Relaxed point defects in CN (Pbca)

Each is one defect in a periodic cell, named by the atoms that it adds and removes. Nearby atoms may have rearranged, and its site needn't be the most stable one. Unless it was free, the lattice is the bulk crystal's, which may come from another functional.

S in place of one N atom (C64N63S, atomic moments summing to 0.6 μB), loosely relaxed in r2SCAN+rVV10:
128
Lattice="12.0784 -6.9764 0 12.0784 6.9764 0 0 -6.9764 12.1313" pbc="T T T"
C 0.332 0.135 0.086
C 8.46 -3.122 0.192
C 14.6 -3.002 0.163
C 6.594 0.332 0.198
C 12.628 0.376 0.188
C 18.724 0.373 0.177
C 8.443 3.817 0.192
C 14.565 3.788 0.162
S 13.727 -6.173 0.438
N 7.49 -2.559 0.495
N 19.544 -2.617 0.509
N 13.62 -2.475 0.497
N 7.57 0.878 0.511
N 13.594 0.937 0.506
N 19.691 0.931 0.498
N 13.582 4.321 0.477
N 4.516 -2.592 2.533
N 10.577 0.917 2.548
N 16.627 0.911 2.539
N 10.552 4.395 2.543
N 10.599 -6.052 2.572
N 16.585 -2.585 2.553
N 10.55 -2.539 2.593
N 4.544 0.874 2.625
C 5.48 -3.158 2.849
C 15.663 0.343 2.85
C 9.641 -6.642 2.861
C 11.514 -3.123 2.872
C 17.552 -3.148 2.863
C 9.613 0.348 2.859
C 11.512 3.821 2.855
C 3.602 0.286 2.969
C 6.612 -3.83 3.219
C 12.645 -3.815 3.203
C 18.686 -3.819 3.229
C 20.593 -0.358 3.211
C 8.483 -0.33 3.225
C 14.535 -0.336 3.218
C 12.639 3.139 3.224
C 14.567 -7.381 3.362
N 13.612 -4.413 3.446
N 7.577 -4.398 3.529
N 19.652 -4.386 3.536
N 7.522 -0.904 3.533
N 13.575 -0.912 3.526
N 19.633 -0.932 3.522
N 13.595 2.562 3.543
N 13.614 -7.957 3.694
N 10.606 -4.389 5.548
N 10.538 -7.882 5.579
N 4.529 -4.394 5.552
N 16.607 -4.405 5.557
N 4.544 -0.927 5.613
N 10.536 -0.905 5.561
N 16.592 -0.918 5.562
N 10.597 2.589 5.565
C 11.498 -7.312 5.896
C 3.567 -3.83 5.878
C 9.642 -3.826 5.868
C 15.644 -3.835 5.87
C 21.714 -3.82 5.885
C 5.503 -0.347 5.917
C 11.496 -0.333 5.877
C 17.553 -0.346 5.877
C 8.509 -3.157 6.24
C 14.512 -3.163 6.238
C 12.625 0.343 6.247
C 6.602 -6.645 6.25
C 12.627 -6.631 6.264
C 18.706 -6.632 6.272
C 2.44 -3.161 6.267
C 20.584 -3.148 6.26
N 13.545 -2.598 6.545
N 13.558 -9.572 6.597
N 7.563 -6.073 6.566
N 13.588 -6.057 6.57
N 19.665 -6.048 6.572
N 7.544 -2.592 6.554
N 19.62 -2.581 6.575
N 13.589 0.912 6.557
N 10.54 -9.573 8.604
N 4.521 -6.072 8.599
N 10.574 -6.08 8.598
N 16.626 -6.047 8.591
N 4.513 -2.573 8.588
N 10.53 -2.609 8.576
N 16.6 -2.579 8.596
N 10.585 0.896 8.61
C 11.503 -10.139 8.923
C 3.556 -6.655 8.88
C 9.611 -6.646 8.916
C 15.664 -6.62 8.9
C 11.494 -3.17 8.9
C 5.479 -3.144 8.884
C 17.565 -3.147 8.905
C 9.626 0.319 8.924
C 6.608 -3.826 9.244
C 14.509 -0.378 9.217
C 12.644 -10.793 9.297
C 8.479 -7.315 9.292
C 14.535 -7.299 9.269
C 20.565 -7.33 9.269
C 12.628 -3.833 9.279
C 18.698 -3.819 9.274
N 19.582 -7.887 9.54
N 13.555 -0.976 9.504
N 13.621 -11.337 9.612
N 7.513 -7.878 9.609
N 13.573 -7.869 9.58
N 7.566 -4.406 9.553
N 13.596 -4.393 9.591
N 19.662 -4.385 9.589
N 10.542 -7.855 11.633
N 16.608 -7.801 11.614
N 10.537 -4.4 11.635
N 16.696 -4.365 11.607
N 4.607 -4.276 11.645
N 10.262 -0.988 11.576
N 10.58 -11.309 11.663
N 4.442 -7.801 11.674
C 15.735 -10.648 11.929
C 11.5 -7.277 11.946
C 17.585 -7.259 11.931
C 9.58 -3.821 11.949
C 15.719 -3.82 11.921
C 11.276 -0.457 11.875
C 9.602 -10.759 11.964
C 5.435 -7.276 11.972

S in place of one N atom (C32N31S, charge +1), loosely relaxed in HSE06:
64
Lattice="-6.0392 6.9764 6.0656 -6.0392 6.9764 -6.0656 -6.0392 -6.9764 6.0656" pbc="T T T"
N -7.498 4.337 -3.697
N -7.502 7.751 -3.67
C -8.464 7.233 -3.301
N -7.565 6.214 -0.6
N -7.381 2.824 -0.476
C -8.29 3.468 -0.173
C -6.614 6.739 -0.213
C -11.67 0.157 0.112
C -5.489 0.315 0.147
C -3.576 3.784 0.196
C -9.428 4.138 0.205
C -11.51 7.414 0.186
C -9.572 10.874 0.173
N -4.438 0.715 0.404
S -10.454 0.924 0.421
N -4.521 4.387 0.473
N -10.428 4.61 0.538
N -10.595 8.061 0.463
N -10.514 11.476 0.46
N -7.477 -2.628 2.497
N -13.624 7.887 2.469
N -7.499 4.386 2.618
N -7.581 7.852 2.599
N -7.467 0.85 2.66
C -12.598 10.748 2.731
N -13.69 4.464 2.758
C -14.583 7.318 2.766
C -6.557 -3.185 2.914
C -12.724 3.843 2.873
C -6.539 3.81 2.897
C -8.557 7.291 2.856
C -8.364 0.236 3.048
N -10.643 2.416 3.002
C -11.591 3.075 2.966
C -3.564 -0.383 3.191
C -5.395 3.122 3.224
C -9.701 6.604 3.184
C -11.481 10.078 3.169
C -5.473 -3.853 3.43
C -9.485 -0.461 3.429
N -4.516 -0.933 3.542
N -4.429 2.55 3.492
N -10.652 6.019 3.479
N -10.54 9.521 3.541
N -10.467 -1.013 3.683
N -4.567 -4.411 3.877
N -7.73 2.516 5.475
N -7.72 5.887 5.533
N -13.523 2.642 5.563
N -7.53 -4.513 5.716
N -7.45 -1.019 5.655
N -13.873 6.503 5.699
C -8.686 3.074 5.801
C -6.754 6.45 5.838
C -6.548 -0.351 5.926
C -14.481 3.2 5.883
C -12.794 6.846 5.925
C -8.485 -3.911 5.953
C -9.821 3.754 6.174
C -11.524 0.404 6.298
N -10.774 4.333 6.475
N -10.572 0.943 6.667
C -9.681 -0.32 9.228
N -10.635 -0.852 9.602

S in place of one N atom (C32N31S, atomic moments summing to 0.6 μB), loosely relaxed in HSE06:
64
Lattice="-6.0392 6.9764 6.0656 -6.0392 6.9764 -6.0656 -6.0392 -6.9764 6.0656" pbc="T T T"
N -7.54 4.403 -3.585
N -7.548 7.934 -3.543
C -6.587 3.834 -3.269
C -8.488 7.334 -3.249
N -7.441 2.716 -0.499
N -7.559 6.141 -0.548
C -8.392 3.305 -0.215
C -6.606 6.689 -0.2
C -11.709 0.131 0.079
C -9.532 3.978 0.149
C -5.472 0.352 0.18
C -3.614 3.821 0.208
C -11.501 7.351 0.201
C -9.563 10.759 0.194
S -10.394 0.779 0.459
N -4.483 0.864 0.479
N -4.581 4.372 0.512
N -10.498 4.516 0.477
N -10.543 7.93 0.479
N -10.545 11.268 0.523
N -7.561 4.343 2.537
N -13.61 7.915 2.548
N -7.546 -2.633 2.551
N -7.503 0.82 2.626
N -13.616 4.449 2.617
N -7.54 7.859 2.562
C -12.652 3.858 2.845
C -14.568 7.337 2.83
C -6.59 -3.186 2.883
C -6.603 3.793 2.869
C -8.484 7.283 2.893
C -8.454 0.254 2.953
C -11.51 3.143 3.11
C -3.572 -0.345 3.181
C -9.632 6.613 3.242
C -11.504 10.122 3.186
C -9.582 -0.424 3.348
N -10.549 2.536 3.307
C -5.465 3.128 3.253
N -4.519 -0.921 3.5
N -10.616 6.069 3.499
N -10.563 9.547 3.527
N -4.506 2.569 3.568
N -10.522 -0.993 3.702
N -13.467 2.647 5.533
N -7.638 2.561 5.545
N -7.808 5.989 5.491
N -7.516 -4.336 5.622
N -13.706 6.244 5.621
N -7.54 -0.926 5.655
C -8.576 3.161 5.85
C -6.806 6.511 5.809
C -8.497 -3.805 5.915
C -6.593 -0.329 5.935
C -14.442 3.164 5.868
C -12.695 6.725 5.9
C -9.714 3.841 6.208
C -11.514 0.375 6.271
N -10.69 4.38 6.507
N -10.562 0.929 6.611
C -9.659 -0.346 9.223
C -11.486 3.136 9.334
N -10.607 -0.944 9.498
N -10.517 2.599 9.656

S in place of one N atom (C32N31S, charge -1, atomic moments summing to 1.1 μB), loosely relaxed in HSE06:
64
Lattice="-6.0392 6.9764 6.0656 -6.0392 6.9764 -6.0656 -6.0392 -6.9764 6.0656" pbc="T T T"
N -7.577 4.386 -3.453
N -7.502 7.952 -3.492
C -6.609 3.826 -3.171
C -8.45 7.34 -3.249
N -7.561 2.658 -0.462
N -7.565 6.128 -0.46
C -8.549 3.188 -0.18
C -6.595 6.681 -0.17
C -11.665 0.108 0.027
C -5.468 0.37 0.209
C -3.601 3.849 0.19
C -9.697 3.858 0.162
C -11.51 7.324 0.215
C -9.632 10.71 0.197
S -10.256 0.726 0.285
N -10.629 4.478 0.447
N -4.539 0.981 0.518
N -4.575 4.393 0.485
N -10.534 7.859 0.518
N -10.629 11.177 0.545
N -7.583 -2.62 2.549
N -7.603 4.325 2.522
N -13.587 4.435 2.549
N -7.531 0.846 2.586
N -7.459 7.831 2.639
N -13.623 7.888 2.678
C -6.612 -3.169 2.843
C -8.537 0.32 2.806
C -12.62 3.87 2.826
C -6.643 3.778 2.851
C -14.59 7.314 2.942
C -8.391 7.254 3.001
C -3.542 -0.338 3.149
C -9.694 -0.333 3.153
C -5.501 3.118 3.233
C -11.478 3.187 3.163
C -11.506 10.125 3.241
C -9.548 6.598 3.342
N -10.519 2.608 3.439
N -10.632 -0.9 3.521
N -4.5 -0.904 3.457
N -4.539 2.562 3.543
N -10.56 6.082 3.549
N -10.547 9.556 3.54
N -13.52 2.624 5.546
N -7.493 -4.261 5.56
N -7.596 -0.843 5.611
N -7.508 2.628 5.606
N -13.536 6.009 5.588
N -7.84 6.046 5.57
C -6.778 6.533 5.819
C -8.479 -3.756 5.885
C -6.627 -0.296 5.917
C -14.5 3.14 5.866
C -8.428 3.266 5.887
C -12.603 6.61 5.901
C -11.486 0.375 6.236
C -9.575 3.935 6.24
N -10.522 0.94 6.522
N -10.577 4.416 6.551
C -11.491 3.157 9.244
C -9.693 -0.378 9.261
N -10.652 -1.005 9.409
N -10.505 2.623 9.516

As in place of one C atom (AsC31N32, charge +1), loosely relaxed in r2SCAN+rVV10:
64
Lattice="-6.0392 6.9764 6.0656 -6.0392 6.9764 -6.0656 -6.0392 -6.9764 6.0656" pbc="T T T"
N -7.499 4.378 -3.662
N -7.563 7.799 -3.405
C -6.588 3.797 -3.233
C -8.527 7.257 -3.051
N -7.451 2.592 -0.478
N -7.492 5.993 -0.404
C -8.447 3.117 -0.188
C -6.545 6.607 -0.123
C -5.326 0.276 0.168
C -3.07 3.454 0.226
C -9.619 3.717 0.18
As -11.661 0.116 0.334
C -9.751 11.149 0.29
N -4.302 0.778 0.391
N -4.031 4.073 0.431
C -11.747 7.5 0.359
N -10.627 4.197 0.506
N -10.597 11.905 0.532
N -10.902 8.23 0.679
N -7.441 4.354 2.399
N -7.712 8.03 2.457
N -7.821 -2.489 2.565
N -7.474 0.908 2.631
C -6.524 3.703 2.696
C -8.661 7.411 2.721
C -6.798 -2.971 2.83
N -13.979 7.782 2.842
N -13.839 4.405 2.927
C -8.452 0.376 2.965
C -5.611 -3.566 3.145
C -5.408 3.034 3.115
C -12.828 3.854 3.088
C -9.742 6.657 3.083
C -9.615 -0.261 3.297
C -11.658 3.172 3.281
C -11.52 10.116 3.295
C -3.638 -0.344 3.41
N -10.671 2.577 3.43
N -10.647 6.01 3.418
C -14.953 7.507 3.408
N -10.626 -0.796 3.508
N -4.439 2.521 3.501
N -4.629 -0.851 3.741
N -10.553 9.579 3.653
C -5.995 6.218 4.118
C -16.16 7.174 4.123
N -6.763 6.157 5.047
N -7.568 2.67 5.392
N -16.327 7.545 5.361
N -7.516 -1.07 5.66
N -13.94 2.553 5.771
C -8.53 3.197 5.777
N -13.553 6.072 5.77
N -7.008 -4.87 5.878
C -6.696 -0.334 6.03
C -12.551 6.623 5.972
C -7.976 -4.252 6.056
C -14.788 3.294 6.051
C -9.651 3.846 6.208
C -11.479 0.365 6.268
N -10.54 0.996 6.536
N -10.597 4.418 6.565
N -11.045 -0.547 9.455
N -10.646 2.902 9.494

As in place of one C atom (AsC31N32, charge -1), loosely relaxed in r2SCAN+rVV10:
64
Lattice="-6.0392 6.9764 6.0656 -6.0392 6.9764 -6.0656 -6.0392 -6.9764 6.0656" pbc="T T T"
N -7.589 4.305 -3.585
N -7.546 7.652 -3.398
C -8.581 7.215 -3.104
N -10.173 0.927 -0.582
N -7.333 2.664 -0.462
N -7.486 6.051 -0.432
C -8.33 3.184 -0.174
C -6.51 6.612 -0.149
C -5.463 0.318 0.232
C -9.478 3.829 0.19
C -3.591 3.83 0.204
C -9.624 10.726 0.192
C -11.724 7.279 0.415
N -10.453 4.371 0.514
N -10.574 11.294 0.548
N -4.549 0.933 0.599
N -4.564 4.352 0.572
As -11.414 0.851 0.694
N -10.749 7.797 0.774
N -7.882 0.789 2.273
N -7.701 -2.601 2.41
N -13.672 4.295 2.381
N -7.48 7.999 2.434
N -7.443 4.417 2.51
C -8.822 0.199 2.632
C -12.709 3.701 2.668
C -6.678 -3.022 2.764
C -6.47 3.853 2.8
N -14.127 7.696 2.793
C -12.692 10.684 2.823
C -8.363 7.385 2.874
C -9.85 -0.544 3.143
C -11.593 3.035 3.075
C -5.466 -3.501 3.161
C -5.344 3.184 3.184
C -11.593 9.973 3.215
C -3.743 -0.28 3.34
C -9.392 6.629 3.361
N -4.407 -3.854 3.481
N -10.651 2.455 3.45
N -4.408 2.593 3.538
C -15.041 7.477 3.481
N -10.655 9.368 3.536
N -10.606 -1.231 3.707
N -4.771 -0.7 3.683
N -10.27 5.973 3.745
C -16.132 7.241 4.375
C -5.993 6.313 4.772
N -7.591 -4.301 5.324
N -7.479 2.623 5.402
N -13.607 2.486 5.506
N -13.45 5.881 5.527
N -7.755 -0.833 5.58
N -6.848 6.561 5.579
C -8.52 -3.767 5.784
C -14.551 3.071 5.848
C -8.44 3.165 5.764
C -12.562 6.543 5.875
C -6.813 -0.313 6.014
C -11.422 0.336 6.243
C -9.554 3.831 6.188
N -10.482 0.966 6.505
N -10.486 4.42 6.551
N -11.03 -0.748 10.077

As in place of one C atom (AsC31N32, atomic moments summing to 0.6 μB), loosely relaxed in r2SCAN+rVV10:
64
Lattice="-6.0392 6.9764 6.0656 -6.0392 6.9764 -6.0656 -6.0392 -6.9764 6.0656" pbc="T T T"
N -7.592 4.353 -3.577
N -7.585 7.772 -3.507
C -6.659 3.75 -3.24
C -8.561 7.255 -3.149
N -7.384 2.676 -0.484
N -7.529 6.067 -0.415
C -8.377 3.199 -0.186
C -6.565 6.635 -0.105
C -5.429 0.33 0.221
C -9.543 3.803 0.194
C -3.602 3.816 0.189
C -9.651 10.773 0.189
C -11.704 7.309 0.394
As -11.416 0.615 0.491
N -4.492 0.936 0.542
N -10.541 4.29 0.539
N -4.566 4.356 0.545
N -10.582 11.384 0.522
N -10.739 7.864 0.726
N -7.691 -2.544 2.444
N -7.694 0.891 2.484
N -7.527 4.376 2.519
N -7.598 8.011 2.471
N -13.684 4.356 2.554
N -13.972 7.652 2.738
C -6.683 -3.02 2.771
C -6.576 3.764 2.786
C -8.513 7.39 2.828
C -8.593 0.265 2.873
C -12.715 3.803 2.878
C -5.493 -3.569 3.151
C -11.587 3.114 3.232
C -5.448 3.087 3.154
C -11.59 10.029 3.219
C -9.668 -0.457 3.315
C -3.677 -0.314 3.341
C -9.562 6.629 3.265
C -14.902 7.392 3.383
N -4.461 -3.993 3.474
N -10.637 2.504 3.507
N -4.484 2.538 3.499
N -10.444 5.97 3.637
N -10.639 9.452 3.554
N -10.595 -1.057 3.678
N -4.674 -0.786 3.705
C -16.032 7.121 4.223
C -5.935 6.281 4.482
N -7.551 -4.317 5.423
N -6.732 6.448 5.369
N -16.119 7.672 5.396
N -13.659 2.478 5.53
N -7.49 2.619 5.458
N -7.713 -0.886 5.619
N -13.484 5.926 5.636
C -8.512 -3.792 5.816
C -8.442 3.174 5.826
C -14.593 3.081 5.868
C -12.56 6.569 5.924
C -6.781 -0.328 6.029
C -9.552 3.855 6.237
C -11.481 0.357 6.31
N -10.532 0.97 6.582
N -10.49 4.448 6.579
N -10.995 -0.704 9.765

As in place of one C atom (AsC31N32, atomic moments summing to 0.6 μB), loosely relaxed in HSE06:
64
Lattice="-6.0392 6.9764 6.0656 -6.0392 6.9764 -6.0656 -6.0392 -6.9764 6.0656" pbc="T T T"
N -7.59 4.36 -3.578
N -7.588 7.772 -3.509
C -6.663 3.758 -3.245
C -8.556 7.255 -3.156
N -7.387 2.681 -0.473
N -7.524 6.074 -0.41
C -8.375 3.202 -0.182
C -6.567 6.639 -0.102
C -5.42 0.329 0.22
C -9.548 3.809 0.194
C -3.614 3.827 0.192
C -9.654 10.757 0.189
As -11.439 0.568 0.441
C -11.695 7.311 0.396
N -4.488 0.932 0.536
N -10.539 4.296 0.533
N -4.571 4.365 0.549
N -10.584 11.356 0.519
N -10.736 7.864 0.721
N -7.694 -2.549 2.449
N -7.689 0.892 2.498
N -7.532 4.372 2.526
N -7.614 8.015 2.47
N -13.684 4.358 2.565
C -6.693 -3.025 2.768
C -6.585 3.768 2.791
C -8.517 7.394 2.831
N -13.971 7.647 2.757
C -8.584 0.274 2.884
C -12.72 3.807 2.88
C -5.492 -3.572 3.142
C -11.586 3.117 3.232
C -5.45 3.086 3.156
C -11.593 10.028 3.218
C -9.666 -0.45 3.32
C -3.68 -0.31 3.341
C -9.57 6.627 3.266
C -14.893 7.389 3.402
N -10.64 2.514 3.505
N -4.494 2.539 3.499
N -10.651 9.451 3.548
N -10.444 5.971 3.635
N -10.588 -1.046 3.676
N -4.669 -0.782 3.702
C -16.037 7.117 4.226
C -5.922 6.279 4.47
N -7.568 -4.31 5.428
N -6.712 6.434 5.357
N -16.111 7.662 5.389
N -13.657 2.472 5.531
N -7.489 2.619 5.469
N -7.707 -0.885 5.632
N -13.467 5.913 5.643
C -8.521 -3.788 5.817
C -8.434 3.175 5.827
C -14.587 3.068 5.863
C -12.553 6.557 5.927
C -6.779 -0.328 6.034
C -9.549 3.864 6.236
C -11.479 0.366 6.313
N -10.538 0.977 6.583
N -10.48 4.455 6.572
N -10.505 2.98 9.52
N -10.983 -0.689 9.755

As in place of one C atom (AsC31N32, charge -1), loosely relaxed in HSE06:
64
Lattice="-6.0392 6.9764 6.0656 -6.0392 6.9764 -6.0656 -6.0392 -6.9764 6.0656" pbc="T T T"
N -7.593 4.305 -3.586
N -7.551 7.662 -3.385
C -8.577 7.219 -3.1
N -10.147 0.91 -0.604
N -7.337 2.67 -0.455
N -7.485 6.063 -0.419
C -8.328 3.188 -0.172
C -6.516 6.62 -0.137
C -5.456 0.319 0.227
C -9.482 3.836 0.192
C -3.609 3.838 0.204
C -9.634 10.712 0.197
C -11.724 7.282 0.422
N -10.448 4.379 0.515
N -4.548 0.93 0.593
N -4.567 4.36 0.583
N -10.583 11.264 0.556
As -11.397 0.831 0.661
N -10.753 7.797 0.773
N -7.889 0.803 2.297
N -7.695 -2.605 2.408
N -13.654 4.299 2.391
N -7.495 7.998 2.432
N -7.455 4.409 2.516
C -8.822 0.209 2.642
C -12.698 3.717 2.685
C -6.68 -3.028 2.757
C -6.487 3.852 2.805
N -14.129 7.686 2.775
C -12.705 10.682 2.815
C -8.368 7.385 2.871
C -9.857 -0.542 3.145
C -11.577 3.042 3.091
C -5.458 -3.504 3.152
C -5.354 3.18 3.186
C -11.604 9.963 3.207
C -3.749 -0.275 3.342
C -9.403 6.625 3.355
N -4.405 -3.853 3.468
N -10.641 2.477 3.47
N -4.423 2.594 3.532
C -15.035 7.469 3.462
N -10.674 9.36 3.527
N -10.608 -1.22 3.709
N -4.771 -0.692 3.677
N -10.276 5.973 3.733
C -16.121 7.223 4.362
C -5.971 6.295 4.766
N -7.614 -4.289 5.312
N -7.474 2.625 5.412
N -13.613 2.487 5.507
N -13.435 5.873 5.528
N -7.755 -0.831 5.595
N -6.825 6.543 5.569
C -8.536 -3.764 5.773
C -14.552 3.066 5.847
C -8.425 3.168 5.771
C -12.555 6.535 5.87
C -6.82 -0.311 6.026
C -9.542 3.843 6.192
C -11.423 0.349 6.254
N -10.489 0.974 6.511
N -10.471 4.425 6.548
N -11.007 -0.763 10.07

As in place of one C atom (AsC31N32, charge +1), loosely relaxed in HSE06:
64
Lattice="-6.0392 6.9764 6.0656 -6.0392 6.9764 -6.0656 -6.0392 -6.9764 6.0656" pbc="T T T"
N -7.496 4.378 -3.662
N -7.56 7.791 -3.413
C -6.591 3.802 -3.235
C -8.52 7.255 -3.064
N -7.455 2.603 -0.466
N -7.482 5.991 -0.404
C -8.443 3.128 -0.181
C -6.54 6.599 -0.127
C -5.319 0.276 0.173
C -3.082 3.468 0.224
C -9.62 3.735 0.185
As -11.664 0.1 0.289
C -9.742 11.147 0.279
N -4.304 0.777 0.396
N -4.037 4.085 0.428
C -11.753 7.503 0.368
N -10.617 4.218 0.511
N -10.579 11.905 0.515
N -10.912 8.229 0.681
N -7.441 4.349 2.398
N -7.722 8.026 2.467
N -7.818 -2.5 2.568
N -7.479 0.915 2.64
C -6.526 3.707 2.69
C -8.663 7.409 2.73
C -6.801 -2.979 2.828
N -13.829 4.416 2.925
N -13.995 7.775 2.851
C -8.448 0.383 2.971
C -5.604 -3.568 3.144
C -5.406 3.028 3.103
C -12.828 3.863 3.086
C -9.748 6.648 3.088
C -9.619 -0.257 3.295
C -11.654 3.174 3.274
C -11.523 10.114 3.301
C -3.637 -0.341 3.409
N -10.674 2.58 3.419
N -10.646 6.003 3.42
C -14.961 7.504 3.419
N -10.62 -0.792 3.508
N -4.446 2.522 3.494
N -4.622 -0.846 3.735
N -10.565 9.579 3.659
C -5.996 6.223 4.108
C -16.169 7.168 4.124
N -6.76 6.165 5.035
N -7.564 2.683 5.398
N -16.322 7.538 5.357
N -7.519 -1.069 5.671
N -13.934 2.545 5.766
C -8.521 3.204 5.779
N -13.542 6.067 5.777
N -7.036 -4.89 5.908
C -6.702 -0.34 6.036
C -14.783 3.276 6.041
C -12.549 6.619 5.98
C -7.99 -4.263 6.077
C -9.651 3.853 6.212
C -11.468 0.359 6.265
N -10.535 0.986 6.529
N -10.593 4.416 6.564
N -11.043 -0.534 9.456
N -10.644 2.904 9.489

P in place of one C atom (C31N32P, charge +1), loosely relaxed in r2SCAN+rVV10:
64
Lattice="-6.0392 6.9764 6.0656 -6.0392 6.9764 -6.0656 -6.0392 -6.9764 6.0656" pbc="T T T"
N -7.467 4.442 -3.692
N -7.581 7.984 -3.565
C -6.545 3.886 -3.253
C -8.507 7.348 -3.268
C -5.45 3.209 -2.789
N -7.772 2.414 -0.717
N -7.509 5.927 -0.624
C -8.661 3.021 -0.277
C -6.579 6.447 -0.16
N -10.367 11.78 -0.025
C -11.465 7.524 0.093
C -5.518 0.366 0.22
C -3.373 3.721 0.247
C -9.707 3.755 0.212
N -10.628 8.279 0.372
N -4.559 0.948 0.519
N -4.305 4.306 0.619
N -10.589 4.391 0.62
N -10.36 0.595 0.768
N -13.551 7.988 2.248
N -7.55 4.369 2.357
N -7.713 -2.591 2.454
N -7.635 7.861 2.507
N -7.48 0.935 2.633
C -6.61 3.782 2.708
C -6.736 -3.105 2.816
N -13.77 4.564 2.832
C -8.617 7.318 2.81
C -14.484 7.561 2.797
C -8.448 0.384 2.965
C -12.803 3.933 2.965
C -3.572 -0.354 3.153
C -11.673 3.199 3.208
C -5.478 3.165 3.168
C -9.768 6.676 3.176
C -9.559 -0.294 3.389
N -4.52 -0.952 3.461
N -10.721 2.59 3.476
N -10.747 6.135 3.49
C -15.525 7.051 3.501
N -4.495 2.72 3.6
N -10.549 9.6 3.628
N -10.48 -0.893 3.768
N -7.392 -4.562 5.526
N -7.715 2.558 5.488
N -7.681 5.998 5.485
N -7.321 -1.031 5.597
N -13.649 6.076 5.645
C -6.542 6.197 5.595
C -6.441 -0.314 5.845
N -13.578 2.452 5.805
C -8.692 3.105 5.8
C -8.319 -3.96 5.887
C -14.468 3.192 5.935
P -16.949 6.56 5.91
C -12.685 6.653 5.937
C -15.496 4.075 6.022
C -9.83 3.761 6.179
C -11.542 0.097 6.473
N -10.794 4.322 6.507
N -10.643 0.63 6.98
C -11.629 3.225 9.257
N -10.658 2.656 9.542
N -10.323 -0.362 10.251

P in place of one C atom (C31N32P, charge -1), loosely relaxed in r2SCAN+rVV10:
64
Lattice="-6.0392 6.9764 6.0656 -6.0392 6.9764 -6.0656 -6.0392 -6.9764 6.0656" pbc="T T T"
N -7.646 4.371 -3.408
N -7.535 7.991 -3.431
C -8.481 7.363 -3.187
C -6.651 3.838 -3.136
N -7.551 2.518 -0.535
N -7.586 6.044 -0.466
P -11.304 0.748 -0.329
C -8.575 2.931 -0.162
C -6.613 6.615 -0.19
C -11.44 7.241 0.134
C -5.542 0.369 0.218
C -9.698 3.613 0.22
C -3.666 3.878 0.191
C -9.613 10.743 0.199
N -4.6 0.962 0.55
N -10.573 4.33 0.501
N -10.47 7.786 0.466
N -10.591 11.268 0.541
N -4.619 4.427 0.561
N -10.299 1.021 0.805
N -13.541 4.369 2.409
N -13.442 7.862 2.415
N -7.572 -2.534 2.466
N -7.604 4.384 2.531
N -7.629 0.881 2.568
C -6.589 -3.086 2.747
C -8.679 0.396 2.703
C -14.402 7.272 2.7
N -7.423 7.846 2.681
C -12.587 3.826 2.788
C -6.657 3.798 2.86
C -9.856 -0.245 2.993
C -8.384 7.283 3.013
C -3.565 -0.329 3.184
C -5.534 3.121 3.244
C -11.47 3.193 3.255
C -11.535 10.158 3.25
N -10.736 -0.869 3.441
C -9.542 6.639 3.351
N -4.53 -0.911 3.463
N -10.563 9.582 3.52
N -4.569 2.562 3.569
N -10.55 6.114 3.591
N -10.523 2.672 3.678
N -7.638 -4.268 5.399
N -7.531 -0.908 5.505
N -13.591 6.017 5.515
N -13.542 2.569 5.557
N -7.507 2.568 5.648
N -7.724 5.959 5.746
C -8.588 -3.739 5.805
C -6.548 -0.372 5.815
C -14.511 3.125 5.876
C -8.449 3.186 5.93
C -12.675 6.633 5.876
C -6.732 6.489 6.072
C -11.514 0.318 6.211
C -9.586 3.872 6.26
N -10.552 0.893 6.515
N -10.576 4.406 6.546
C -9.481 -0.414 9.098
C -11.469 3.237 9.122
N -10.439 -0.987 9.42
N -10.493 2.663 9.385

P in place of one C atom (C31N32P, atomic moments summing to 0.6 μB), loosely relaxed in r2SCAN+rVV10:
64
Lattice="-6.0392 6.9764 6.0656 -6.0392 6.9764 -6.0656 -6.0392 -6.9764 6.0656" pbc="T T T"
N -7.508 4.405 -3.633
N -7.537 7.962 -3.502
C -6.56 3.851 -3.251
C -8.479 7.34 -3.225
N -7.69 2.495 -0.651
N -7.531 5.962 -0.533
C -8.661 2.986 -0.244
C -6.595 6.543 -0.164
C -11.493 7.36 0.107
C -5.485 0.407 0.243
C -9.77 3.648 0.21
N -10.399 11.781 0.185
C -3.46 3.791 0.259
N -10.572 7.994 0.425
N -4.509 0.965 0.537
N -10.678 4.268 0.586
N -4.398 4.365 0.633
N -10.351 0.676 0.656
N -13.492 7.887 2.331
N -7.591 4.415 2.413
N -7.667 -2.61 2.462
N -7.585 7.873 2.524
N -7.55 0.965 2.564
N -13.719 4.467 2.75
C -6.695 -3.15 2.8
C -8.55 0.427 2.812
C -6.658 3.818 2.764
C -8.553 7.32 2.852
C -14.419 7.401 2.851
C -12.748 3.868 2.97
C -9.667 -0.258 3.209
C -3.557 -0.349 3.178
C -5.542 3.163 3.207
C -9.691 6.664 3.231
C -11.481 10.164 3.238
C -11.607 3.177 3.273
N -4.517 -0.934 3.469
N -10.558 -0.877 3.627
N -10.632 2.614 3.559
N -4.58 2.651 3.609
N -10.661 6.111 3.551
N -10.527 9.597 3.582
N -7.458 -4.448 5.524
N -7.472 -0.986 5.505
N -7.648 2.57 5.515
N -13.617 2.481 5.628
N -7.635 6.068 5.551
N -13.645 6.17 5.665
C -6.484 6.175 5.665
C -6.544 -0.357 5.808
C -8.604 3.141 5.845
C -14.513 3.214 5.832
C -8.396 -3.87 5.895
P -16.845 6.488 5.914
C -12.665 6.72 5.958
C -15.53 4.052 6.056
C -9.724 3.825 6.231
C -11.536 0.251 6.345
N -10.674 4.407 6.557
N -10.603 0.827 6.732
C -11.59 3.176 9.236
C -9.465 -0.118 9.503
N -10.611 2.625 9.53
N -10.402 -0.538 10.089
